Relaxed structures from a DFT study of these cases, among others:
- the reaction Ga* + 3 F* → Ga vacancy + GaF3(g) at a top Ga atom (originally bonded to 5 F) on GaF3(01-12) at its fivefold site
- the reaction Ga* + 3 F* + 3 CH4(g) → Ga vacancy + Ga(CH3)3(g) + 3 HF(g) at a top Ga atom (originally bonded to 5 F) on GaF3(01-12) at its fivefold site
- gaseous Ga(CH3)3
- the reaction Ga* + 3 F* + 3 Al(CH3)3(g) → Ga vacancy + Ga(CH3)3(g) + 3 AlF(CH3)2(g) at a top Ga atom (originally bonded to 5 F) on GaF3(01-12) at its fivefold site
- a top Ga atom (originally bonded to 5 F) carrying 2 CH3 (the surface has 2 F fewer) on GaF3(01-12) at its fivefold site
- the vacancy left by removing a top Ga atom (originally bonded to 5 F) and 3 F on GaF3(01-12) at its fivefold site
- the etch reaction GaF3(s) + 3 CH4(g) → Ga(CH3)3(g) + 3 HF(g) of bulk GaF3 (R-3c)
- the reaction Ga(CH3)2* + F* + CH4(g) → Ga(CH3)3* + HF(g) at a top Ga atom (originally bonded to 5 F) on GaF3(01-12) at its fivefold site

They can include metastable forms and reference structures, such as a clean host or a free molecule. Learned potentials proposed many of the starting structures, and made any amorphous part.

A slab (C3F141Ga48H9), relaxed in r2SCAN+rVV10 with the first 56 atoms held:
201
Lattice="14.2072 0 0 0.9766 14.1736 0 0 0 30" pbc="T T F"
F 6.819 0.623 6
F 13.922 0.623 6
F 3.511 4.167 6.001
F 10.614 4.166 6
F 7.306 7.71 6
F 14.411 7.71 6
F 3.999 11.253 6
F 11.103 11.253 6
F 2.131 0.551 7.268
F 9.235 0.551 7.268
F 4.355 1.89 7.332
F 11.459 1.89 7.331
F 5.927 4.095 7.269
F 13.031 4.095 7.268
F 1.047 5.433 7.332
F 8.151 5.433 7.331
F 2.62 7.638 7.269
F 9.723 7.638 7.268
F 4.843 8.977 7.332
F 11.947 8.977 7.331
F 6.415 11.182 7.269
F 13.519 11.181 7.269
F 1.536 12.52 7.332
F 8.639 12.52 7.331
Ga 0.254 0.226 7.605
Ga 7.357 0.226 7.605
Ga 4.05 3.77 7.606
Ga 11.153 3.77 7.605
Ga 0.742 7.313 7.606
Ga 7.846 7.313 7.605
Ga 4.538 10.857 7.606
Ga 11.642 10.857 7.605
Ga 3.792 0.278 8.02
Ga 10.896 0.278 8.02
Ga 0.484 3.821 8.02
Ga 7.588 3.821 8.02
Ga 4.28 7.365 8.02
Ga 11.384 7.365 8.02
Ga 0.973 10.908 8.02
Ga 8.076 10.908 8.02
F 7.137 2.047 8.249
F 14.241 2.047 8.249
F 2.252 3.317 8.225
F 9.355 3.317 8.225
F 3.829 5.591 8.25
F 10.933 5.591 8.249
F 6.048 6.86 8.226
F 13.151 6.86 8.225
F 7.626 9.134 8.249
F 14.729 9.134 8.25
F 2.74 10.403 8.226
F 9.844 10.403 8.225
F 4.318 12.678 8.249
F 11.421 12.678 8.249
F 6.536 13.947 8.225
F 13.639 13.947 8.225
F 4.571 3.446 9.467
F 11.685 3.424 9.452
F 1.237 7.033 9.514
F 8.31 7.034 9.538
F 5.07 10.532 9.464
F 12.172 10.531 9.456
F 1.76 14.075 9.465
F 8.859 14.064 9.459
F 3.415 0.876 9.712
F 10.521 0.88 9.709
F 7.217 4.412 9.712
F 14.312 4.405 9.71
F 3.96 7.996 9.706
F 10.966 7.986 9.688
F 7.699 11.485 9.718
F 14.783 11.569 9.681
F 9.572 4.408 10.844
F 11.925 5.771 10.817
F 13.339 7.991 10.754
F 1.537 9.369 10.776
F 2.962 11.543 10.839
F 10.052 11.508 10.834
F 5.77 0.883 10.85
F 12.883 0.867 10.877
F 1.005 2.233 10.9
F 8.123 2.223 10.854
F 2.47 4.408 10.865
F 4.829 5.784 10.905
F 5.304 12.873 10.875
F 12.401 12.879 10.855
F 8.596 9.309 10.972
F 6.273 7.975 11.054
Ga 0.48 0.454 11.214
Ga 7.575 0.459 11.206
Ga 4.272 4.008 11.221
Ga 11.381 4.009 11.192
Ga 4.755 11.097 11.206
Ga 11.853 11.095 11.198
Ga 0.925 7.605 11.34
Ga 8.094 7.531 11.37
Ga 11.655 7.564 11.412
Ga 1.201 11.078 11.4
Ga 4.033 0.471 11.475
Ga 11.128 0.47 11.474
Ga 0.717 4.033 11.476
Ga 7.833 3.993 11.475
Ga 4.488 7.566 11.472
Ga 8.313 11.099 11.485
F 2.225 0.049 11.838
F 9.321 0.052 11.834
F 10.845 2.295 11.828
F 6.015 3.567 11.813
F 13.115 3.59 11.841
F 0.414 5.823 11.85
F 2.727 7.127 11.81
F 9.88 7.097 11.828
F 11.349 9.392 11.842
F 6.495 10.7 11.849
F 13.607 10.719 11.814
F 8.014 12.933 11.826
F 3.741 2.291 11.851
F 7.533 5.798 11.868
F 4.216 9.403 11.86
F 0.959 12.909 11.855
F 0.59 8.285 12.947
F 11.479 11.801 12.95
F 0.095 1.04 13.016
F 7.189 1.095 12.977
F 3.886 4.615 13.008
F 11.02 4.645 12.957
F 4.374 11.74 12.986
F 12.295 7.166 13.132
F 4.564 0.11 13.239
F 11.663 0.131 13.243
F 1.219 3.612 13.234
F 8.385 3.596 13.214
F 7.87 8.046 13.203
F 1.79 10.757 13.173
F 8.9 10.825 13.222
F 4.906 7.229 13.3
F 13.922 11.88 14.345
F 2.472 0.986 14.424
F 11.964 2.447 14.399
F 6.285 4.536 14.356
F 8.663 5.903 14.396
F 10.302 8.255 14.359
F 6.774 11.695 14.43
F 9.582 1.041 14.465
F 4.872 2.399 14.496
F 12.561 9.685 14.475
F 9.165 13.097 14.466
F 5.376 9.521 14.571
Ga 4.991 11.319 14.649
Ga 12.104 11.434 14.615
Ga 7.766 0.703 14.663
Ga 0.677 0.771 14.709
Ga 4.502 4.205 14.676
Ga 11.528 4.23 14.654
F 13.356 4.543 14.74
F 1.493 5.933 14.699
Ga 11.995 7.766 14.891
Ga 1.463 11.305 14.896
F 2.015 13.097 14.873
Ga 8.529 7.713 15.002
Ga 4.287 0.647 15.09
Ga 11.374 0.737 15.076
Ga 8.082 4.227 15.056
Ga 1.054 4.269 15.056
Ga 4.938 7.67 15.099
Ga 8.595 11.321 15.078
F 11.296 5.909 15.321
F 8.12 9.539 15.344
F 3.287 10.902 15.306
F 6.129 0.225 15.384
F 13.245 0.341 15.422
F 7.603 2.358 15.424
F 2.882 3.738 15.428
F 9.92 3.717 15.386
F 10.484 10.949 15.375
F 0.587 2.428 15.486
F 4.435 5.846 15.517
F 6.666 7.354 15.521
F 4.805 12.971 15.451
F 11.962 13.057 15.477
H 14.005 6.941 15.978
F 3.714 8.278 16.159
F 0.81 10.523 16.298
C 13.243 7.631 16.358
F 9.253 7.434 16.58
H 13.709 8.58 16.606
F 3.857 1.18 16.696
F 11.085 1.324 16.697
F 7.608 4.691 16.668
F 8.249 11.928 16.681
F 0.713 4.538 16.896
H 12.658 7.233 17.19
H 2.17 7.183 17.381
H 12.083 4.963 18.117
Ga 14.44 5.854 18.214
C 1.767 6.985 18.373
C 12.814 5.105 18.915
H 1.512 7.93 18.851
H 2.532 6.483 18.968
H 13.034 4.129 19.35
H 12.373 5.744 19.679

A slab (C3F141Ga48H9), relaxed in r2SCAN+rVV10 with the first 56 atoms held:
201
Lattice="14.2072 0 0 0.9766 14.1736 0 0 0 30" pbc="T T F"
F 6.819 0.623 6
F 13.922 0.623 6
F 3.511 4.167 6.001
F 10.614 4.166 6
F 7.306 7.71 6
F 14.411 7.71 6
F 3.999 11.253 6
F 11.103 11.253 6
F 2.131 0.551 7.268
F 9.235 0.551 7.268
F 4.355 1.89 7.332
F 11.459 1.89 7.331
F 5.927 4.095 7.269
F 13.031 4.095 7.268
F 1.047 5.433 7.332
F 8.151 5.433 7.331
F 2.62 7.638 7.269
F 9.723 7.638 7.268
F 4.843 8.977 7.332
F 11.947 8.977 7.331
F 6.415 11.182 7.269
F 13.519 11.181 7.269
F 1.536 12.52 7.332
F 8.639 12.52 7.331
Ga 0.254 0.226 7.605
Ga 7.357 0.226 7.605
Ga 4.05 3.77 7.606
Ga 11.153 3.77 7.605
Ga 0.742 7.313 7.606
Ga 7.846 7.313 7.605
Ga 4.538 10.857 7.606
Ga 11.642 10.857 7.605
Ga 3.792 0.278 8.02
Ga 10.896 0.278 8.02
Ga 0.484 3.821 8.02
Ga 7.588 3.821 8.02
Ga 4.28 7.365 8.02
Ga 11.384 7.365 8.02
Ga 0.973 10.908 8.02
Ga 8.076 10.908 8.02
F 7.137 2.047 8.249
F 14.241 2.047 8.249
F 2.252 3.317 8.225
F 9.355 3.317 8.225
F 3.829 5.591 8.25
F 10.933 5.591 8.249
F 6.048 6.86 8.226
F 13.151 6.86 8.225
F 7.626 9.134 8.249
F 14.729 9.134 8.25
F 2.74 10.403 8.226
F 9.844 10.403 8.225
F 4.318 12.678 8.249
F 11.421 12.678 8.249
F 6.536 13.947 8.225
F 13.639 13.947 8.225
F 11.692 3.41 9.446
F 4.573 3.441 9.462
F 1.228 7.02 9.52
F 8.313 7.009 9.489
F 5.084 10.533 9.453
F 12.127 10.589 9.527
F 1.761 14.088 9.475
F 8.856 14.076 9.464
F 10.533 0.848 9.723
F 3.408 0.89 9.708
F 7.195 4.41 9.706
F 14.29 4.417 9.7
F 3.92 8.001 9.693
F 10.996 7.958 9.697
F 7.737 11.505 9.718
F 14.802 11.573 9.683
F 5.764 0.904 10.847
F 9.562 4.396 10.82
F 11.936 5.743 10.83
F 13.338 7.942 10.827
F 1.566 9.347 10.769
F 2.978 11.552 10.804
F 12.889 0.863 10.891
F 1.001 2.238 10.933
F 8.115 2.232 10.862
F 2.462 4.405 10.853
F 4.829 5.789 10.882
F 6.246 7.974 10.925
F 8.596 9.309 10.949
F 5.31 12.894 10.862
F 10.086 11.533 10.981
F 12.408 12.849 10.981
Ga 0.474 0.443 11.232
Ga 7.568 0.463 11.213
Ga 4.272 4.018 11.203
Ga 11.369 3.993 11.177
Ga 4.763 11.11 11.189
Ga 8.059 7.535 11.287
Ga 0.937 7.608 11.338
Ga 0.7 4.038 11.441
Ga 4.49 7.579 11.447
Ga 1.229 11.068 11.391
Ga 11.884 11.068 11.377
Ga 4.032 0.487 11.467
Ga 11.123 0.453 11.493
Ga 7.825 4.003 11.462
Ga 11.629 7.524 11.455
Ga 8.323 11.107 11.485
F 9.815 7.014 11.718
F 2.228 0.064 11.844
F 3.735 2.311 11.849
F 10.84 2.292 11.817
F 6.008 3.58 11.827
F 13.117 3.584 11.85
F 7.5 5.805 11.839
F 2.747 7.099 11.808
F 11.327 9.335 11.826
F 4.226 9.41 11.848
F 13.676 10.632 11.809
F 6.495 10.696 11.814
F 7.99 12.948 11.829
F 9.306 0.065 11.852
F 0.436 5.808 11.879
F 0.982 12.899 11.878
F 10.981 4.624 12.942
F 7.161 1.128 12.974
F 3.894 4.657 12.986
F 0.68 8.202 12.99
F 4.389 11.77 12.959
F 0.121 1.056 13.054
F 7.636 8.052 13.087
F 1.899 10.725 13.124
F 4.544 0.153 13.245
F 11.693 0.171 13.237
F 1.276 3.717 13.245
F 8.389 3.657 13.215
F 12.149 7.096 13.21
F 8.826 10.809 13.227
F 11.685 11.564 13.21
F 4.928 7.255 13.286
F 10.031 8.314 13.832
F 6.772 11.764 14.341
F 9.549 1.139 14.413
F 11.975 2.422 14.405
F 6.313 4.594 14.37
F 8.697 5.993 14.421
F 14.012 11.719 14.402
F 2.43 0.993 14.467
F 4.873 2.44 14.49
F 12.329 9.36 14.479
F 5.431 9.539 14.523
F 9.124 13.146 14.5
Ga 4.529 4.237 14.642
Ga 11.545 4.192 14.609
F 13.381 4.484 14.59
Ga 5.023 11.353 14.618
Ga 0.648 0.679 14.747
Ga 7.759 0.757 14.658
Ga 8.468 7.835 14.785
Ga 11.482 7.769 14.913
Ga 1.515 11.198 14.862
F 2.029 13.037 14.927
Ga 0.997 4.123 15.037
Ga 8.106 4.266 15.047
Ga 4.278 0.673 15.095
Ga 11.318 0.701 15.066
Ga 4.999 7.717 15.082
Ga 12.182 11.23 15.086
Ga 8.544 11.364 15.068
F 2.857 3.786 15.325
F 11.366 5.874 15.31
F 10.288 10.84 15.348
F 3.377 10.906 15.289
F 6.123 0.299 15.402
F 7.589 2.425 15.428
F 9.931 3.756 15.374
F 8.003 9.535 15.353
F 4.831 13.004 15.449
F 11.799 13.125 15.351
F 13.222 0.303 15.455
F 4.423 5.884 15.457
F 6.738 7.347 15.524
F 0.563 2.386 15.576
F 1.013 5.458 16.133
F 9.87 7.763 16.092
F 3.845 8.298 16.224
F 1.134 10.172 16.205
F 12.605 7.727 16.394
F 3.843 1.252 16.685
F 11.059 1.369 16.666
F 7.711 4.815 16.658
F 8.053 11.901 16.664
H 13.426 10.109 16.944
C 12.627 10.857 16.969
H 1.105 7.912 17.402
H 11.701 10.531 17.443
H 13.009 11.728 17.501
Ga 12.98 8.372 18.19
C 0.669 8.139 18.372
H 10.478 8.654 18.36
H 1.134 9.042 18.766
H 0.859 7.313 19.06
C 11.262 8.37 19.059
H 11.05 7.362 19.42
H 11.259 9.051 19.91

A slab (C3F141Ga48H9), relaxed in r2SCAN+rVV10 with the first 56 atoms held:
201
Lattice="14.2072 0 0 0.9766 14.1736 0 0 0 30" pbc="T T F"
F 6.819 0.623 6
F 13.922 0.623 6
F 3.511 4.167 6.001
F 10.614 4.166 6
F 7.306 7.71 6
F 14.411 7.71 6
F 3.999 11.253 6
F 11.103 11.253 6
F 2.131 0.551 7.268
F 9.235 0.551 7.268
F 4.355 1.89 7.332
F 11.459 1.89 7.331
F 5.927 4.095 7.269
F 13.031 4.095 7.268
F 1.047 5.433 7.332
F 8.151 5.433 7.331
F 2.62 7.638 7.269
F 9.723 7.638 7.268
F 4.843 8.977 7.332
F 11.947 8.977 7.331
F 6.415 11.182 7.269
F 13.519 11.181 7.269
F 1.536 12.52 7.332
F 8.639 12.52 7.331
Ga 0.254 0.226 7.605
Ga 7.357 0.226 7.605
Ga 4.05 3.77 7.606
Ga 11.153 3.77 7.605
Ga 0.742 7.313 7.606
Ga 7.846 7.313 7.605
Ga 4.538 10.857 7.606
Ga 11.642 10.857 7.605
Ga 3.792 0.278 8.02
Ga 10.896 0.278 8.02
Ga 0.484 3.821 8.02
Ga 7.588 3.821 8.02
Ga 4.28 7.365 8.02
Ga 11.384 7.365 8.02
Ga 0.973 10.908 8.02
Ga 8.076 10.908 8.02
F 7.137 2.047 8.249
F 14.241 2.047 8.249
F 2.252 3.317 8.225
F 9.355 3.317 8.225
F 3.829 5.591 8.25
F 10.933 5.591 8.249
F 6.048 6.86 8.226
F 13.151 6.86 8.225
F 7.626 9.134 8.249
F 14.729 9.134 8.25
F 2.74 10.403 8.226
F 9.844 10.403 8.225
F 4.318 12.678 8.249
F 11.421 12.678 8.249
F 6.536 13.947 8.225
F 13.639 13.947 8.225
F 11.685 3.431 9.45
F 4.525 3.508 9.55
F 1.23 7.039 9.523
F 8.366 6.995 9.476
F 5.078 10.522 9.452
F 12.159 10.525 9.461
F 1.755 14.067 9.46
F 8.861 14.068 9.463
F 3.419 0.869 9.711
F 10.521 0.879 9.71
F 7.223 4.432 9.708
F 14.337 4.415 9.707
F 3.933 7.96 9.711
F 10.939 7.994 9.682
F 7.702 11.511 9.711
F 14.772 11.56 9.68
F 9.576 4.429 10.823
F 11.893 5.791 10.831
F 13.319 7.989 10.752
F 1.53 9.362 10.783
F 2.958 11.542 10.821
F 5.317 12.865 10.845
F 5.777 0.874 10.856
F 12.875 0.86 10.868
F 1 2.228 10.879
F 8.145 2.232 10.855
F 6.271 7.973 10.918
F 8.603 9.333 10.888
F 10.054 11.512 10.852
F 12.392 12.876 10.871
F 2.495 4.443 10.989
F 4.83 5.772 11.031
Ga 0.48 0.452 11.209
Ga 7.578 0.473 11.21
Ga 11.376 4.009 11.19
Ga 8.077 7.551 11.229
Ga 4.754 11.103 11.187
Ga 11.858 11.097 11.203
Ga 4.278 3.999 11.412
Ga 0.923 7.598 11.353
Ga 11.64 7.579 11.393
Ga 1.203 11.075 11.398
Ga 4.033 0.456 11.474
Ga 11.127 0.475 11.477
Ga 0.725 4.03 11.474
Ga 7.839 4.01 11.462
Ga 4.49 7.567 11.476
Ga 8.309 11.111 11.474
F 2.22 0.024 11.822
F 9.321 0.054 11.836
F 10.84 2.301 11.837
F 6.067 3.54 11.832
F 13.106 3.585 11.806
F 7.574 5.845 11.85
F 14.583 5.825 11.826
F 4.219 9.414 11.822
F 6.505 10.696 11.835
F 13.602 10.704 11.807
F 0.947 12.899 11.846
F 8.03 12.935 11.847
F 3.724 2.249 11.871
F 2.722 7.17 11.868
F 9.846 7.182 11.857
F 11.334 9.391 11.857
F 14.709 8.299 12.933
F 14.275 1.02 12.998
F 7.198 1.111 12.984
F 10.993 4.662 12.951
F 7.799 8.204 13.037
F 4.382 11.743 12.961
F 11.481 11.742 12.977
F 4.568 0.031 13.219
F 11.643 0.119 13.247
F 1.236 3.565 13.2
F 8.453 3.66 13.192
F 12.188 7.182 13.173
F 1.793 10.746 13.167
F 8.887 10.783 13.231
F 4.035 4.459 13.259
F 5.058 7.357 13.252
F 6.408 4.684 14.339
F 13.897 11.758 14.328
F 2.444 0.962 14.406
F 4.813 2.318 14.422
F 13.328 4.559 14.413
F 8.811 6.043 14.364
F 5.446 9.549 14.433
F 6.806 11.688 14.433
F 9.564 1.043 14.468
F 11.953 2.419 14.453
F 1.365 6.01 14.481
F 12.474 9.549 14.524
F 9.153 13.111 14.499
Ga 11.55 4.219 14.629
Ga 5.001 11.323 14.625
Ga 12.109 11.355 14.639
Ga 7.752 0.745 14.68
Ga 0.649 0.775 14.699
Ga 8.416 7.791 14.702
F 1.993 13.08 14.826
Ga 0.963 4.364 14.935
Ga 12.089 7.685 14.934
F 10.254 8.145 14.905
Ga 1.482 11.287 14.901
Ga 8.099 4.284 15.009
Ga 4.274 0.655 15.051
Ga 11.359 0.691 15.088
Ga 4.655 4.167 15.115
Ga 4.981 7.756 15.087
Ga 8.6 11.349 15.071
F 9.94 3.767 15.348
F 4.238 6.113 15.29
F 3.311 10.851 15.262
F 6.145 0.252 15.422
F 13.222 0.289 15.415
F 0.501 2.435 15.413
F 7.618 2.434 15.418
F 11.437 5.912 15.387
F 8.179 9.474 15.407
F 10.465 10.913 15.369
F 4.821 12.952 15.43
F 6.774 7.343 15.465
F 11.958 12.996 15.462
F 2.661 3.911 15.626
F 13.117 7.727 16.31
F 0.844 10.571 16.333
F 4.288 8.537 16.474
F 7.965 4.973 16.615
F 3.783 1.044 16.691
F 11.004 1.23 16.708
F 0.428 4.596 16.723
F 8.243 11.826 16.709
H 2.196 6.877 16.892
C 5.125 3.878 16.985
H 6.165 3.593 17.113
H 4.498 3.082 17.382
H 4.972 4.808 17.534
Ga 2.034 4.582 17.841
C 2.395 6.463 17.879
H 2.232 2.089 17.958
H 3.407 6.716 18.185
H 1.689 6.911 18.583
C 2.002 2.862 18.689
H 1.006 2.692 19.1
H 2.734 2.805 19.494

A slab (C3F141Ga48H9), relaxed in r2SCAN+rVV10 with the first 56 atoms held:
201
Lattice="14.2072 0 0 0.9766 14.1736 0 0 0 30" pbc="T T F"
F 6.819 0.623 6
F 13.922 0.623 6
F 3.511 4.167 6.001
F 10.614 4.166 6
F 7.306 7.71 6
F 14.411 7.71 6
F 3.999 11.253 6
F 11.103 11.253 6
F 2.131 0.551 7.268
F 9.235 0.551 7.268
F 4.355 1.89 7.332
F 11.459 1.89 7.331
F 5.927 4.095 7.269
F 13.031 4.095 7.268
F 1.047 5.433 7.332
F 8.151 5.433 7.331
F 2.62 7.638 7.269
F 9.723 7.638 7.268
F 4.843 8.977 7.332
F 11.947 8.977 7.331
F 6.415 11.182 7.269
F 13.519 11.181 7.269
F 1.536 12.52 7.332
F 8.639 12.52 7.331
Ga 0.254 0.226 7.605
Ga 7.357 0.226 7.605
Ga 4.05 3.77 7.606
Ga 11.153 3.77 7.605
Ga 0.742 7.313 7.606
Ga 7.846 7.313 7.605
Ga 4.538 10.857 7.606
Ga 11.642 10.857 7.605
Ga 3.792 0.278 8.02
Ga 10.896 0.278 8.02
Ga 0.484 3.821 8.02
Ga 7.588 3.821 8.02
Ga 4.28 7.365 8.02
Ga 11.384 7.365 8.02
Ga 0.973 10.908 8.02
Ga 8.076 10.908 8.02
F 7.137 2.047 8.249
F 14.241 2.047 8.249
F 2.252 3.317 8.225
F 9.355 3.317 8.225
F 3.829 5.591 8.25
F 10.933 5.591 8.249
F 6.048 6.86 8.226
F 13.151 6.86 8.225
F 7.626 9.134 8.249
F 14.729 9.134 8.25
F 2.74 10.403 8.226
F 9.844 10.403 8.225
F 4.318 12.678 8.249
F 11.421 12.678 8.249
F 6.536 13.947 8.225
F 13.639 13.947 8.225
F 4.571 3.446 9.467
F 11.685 3.425 9.453
F 1.237 7.034 9.514
F 8.309 7.035 9.539
F 5.07 10.532 9.464
F 12.172 10.531 9.455
F 1.761 14.074 9.465
F 8.859 14.064 9.46
F 3.415 0.876 9.712
F 10.522 0.882 9.709
F 7.218 4.411 9.712
F 14.313 4.406 9.709
F 3.963 7.994 9.707
F 10.965 7.988 9.687
F 7.698 11.485 9.718
F 14.783 11.57 9.681
F 9.573 4.409 10.845
F 11.925 5.772 10.816
F 13.34 7.993 10.753
F 1.537 9.369 10.776
F 2.962 11.543 10.84
F 10.051 11.508 10.832
F 5.77 0.882 10.851
F 12.884 0.868 10.876
F 1.006 2.233 10.898
F 8.124 2.223 10.854
F 2.472 4.408 10.865
F 4.83 5.784 10.908
F 5.305 12.873 10.876
F 12.401 12.881 10.853
F 8.596 9.309 10.974
F 6.273 7.974 11.058
Ga 0.481 0.455 11.213
Ga 7.576 0.459 11.207
Ga 4.273 4.007 11.221
Ga 11.382 4.011 11.192
Ga 4.755 11.096 11.207
Ga 11.853 11.097 11.197
Ga 0.926 7.606 11.339
Ga 8.094 7.53 11.372
Ga 11.654 7.566 11.41
Ga 1.201 11.079 11.399
Ga 4.034 0.471 11.475
Ga 11.128 0.471 11.473
Ga 0.718 4.033 11.475
Ga 7.834 3.992 11.476
Ga 4.488 7.565 11.474
Ga 8.312 11.099 11.485
F 2.226 0.049 11.838
F 9.322 0.053 11.834
F 10.845 2.297 11.828
F 6.017 3.565 11.812
F 13.115 3.591 11.84
F 0.414 5.823 11.848
F 2.727 7.127 11.81
F 9.88 7.098 11.828
F 11.348 9.394 11.84
F 6.495 10.699 11.85
F 13.606 10.721 11.814
F 8.015 12.933 11.827
F 3.743 2.29 11.852
F 7.534 5.797 11.87
F 4.216 9.402 11.862
F 0.96 12.91 11.856
F 0.592 8.285 12.947
F 11.477 11.808 12.947
F 0.096 1.043 13.015
F 7.19 1.094 12.977
F 3.888 4.613 13.009
F 11.021 4.648 12.958
F 4.375 11.737 12.988
F 12.296 7.167 13.127
F 4.566 0.109 13.239
F 11.666 0.133 13.242
F 1.221 3.609 13.231
F 8.391 3.596 13.214
F 7.871 8.046 13.205
F 1.789 10.758 13.172
F 8.901 10.824 13.222
F 4.901 7.23 13.305
F 6.289 4.534 14.346
F 13.922 11.885 14.342
F 2.476 0.987 14.422
F 11.962 2.452 14.397
F 8.666 5.903 14.396
F 10.301 8.256 14.36
F 6.775 11.691 14.429
F 9.583 1.042 14.462
F 4.879 2.397 14.501
F 12.556 9.692 14.456
F 9.166 13.097 14.466
F 5.374 9.518 14.587
Ga 12.103 11.441 14.611
Ga 7.768 0.703 14.663
Ga 0.68 0.774 14.708
Ga 4.508 4.202 14.675
Ga 11.532 4.237 14.656
F 13.361 4.543 14.737
F 1.497 5.932 14.687
Ga 4.991 11.316 14.651
Ga 11.999 7.776 14.883
Ga 1.463 11.31 14.894
F 2.018 13.101 14.872
Ga 8.528 7.712 15.004
Ga 4.289 0.645 15.09
Ga 11.377 0.741 15.073
Ga 8.084 4.228 15.055
Ga 1.06 4.269 15.051
Ga 4.932 7.665 15.105
Ga 8.596 11.32 15.078
F 11.309 5.917 15.324
F 8.123 9.538 15.348
F 3.285 10.902 15.305
F 6.133 0.225 15.386
F 13.247 0.344 15.42
F 7.609 2.357 15.425
F 2.885 3.735 15.423
F 9.924 3.729 15.394
F 10.486 10.951 15.375
F 0.59 2.43 15.486
F 4.444 5.837 15.523
F 6.663 7.356 15.522
F 4.808 12.968 15.453
F 11.963 13.061 15.475
H 13.963 6.893 16.005
F 3.692 8.261 16.154
C 13.257 7.662 16.342
F 0.807 10.534 16.299
H 13.795 8.591 16.509
F 9.249 7.422 16.581
F 3.856 1.173 16.697
F 11.088 1.328 16.694
F 7.596 4.694 16.662
F 8.249 11.928 16.68
F 0.72 4.546 16.89
H 12.666 7.374 17.214
H 2.113 7.217 17.502
H 11.974 5.051 17.898
Ga 14.349 5.847 18.184
C 1.676 6.957 18.466
C 12.661 5.113 18.743
H 2.419 6.408 19.048
H 1.411 7.868 19
H 12.817 4.105 19.13
H 12.195 5.723 19.516
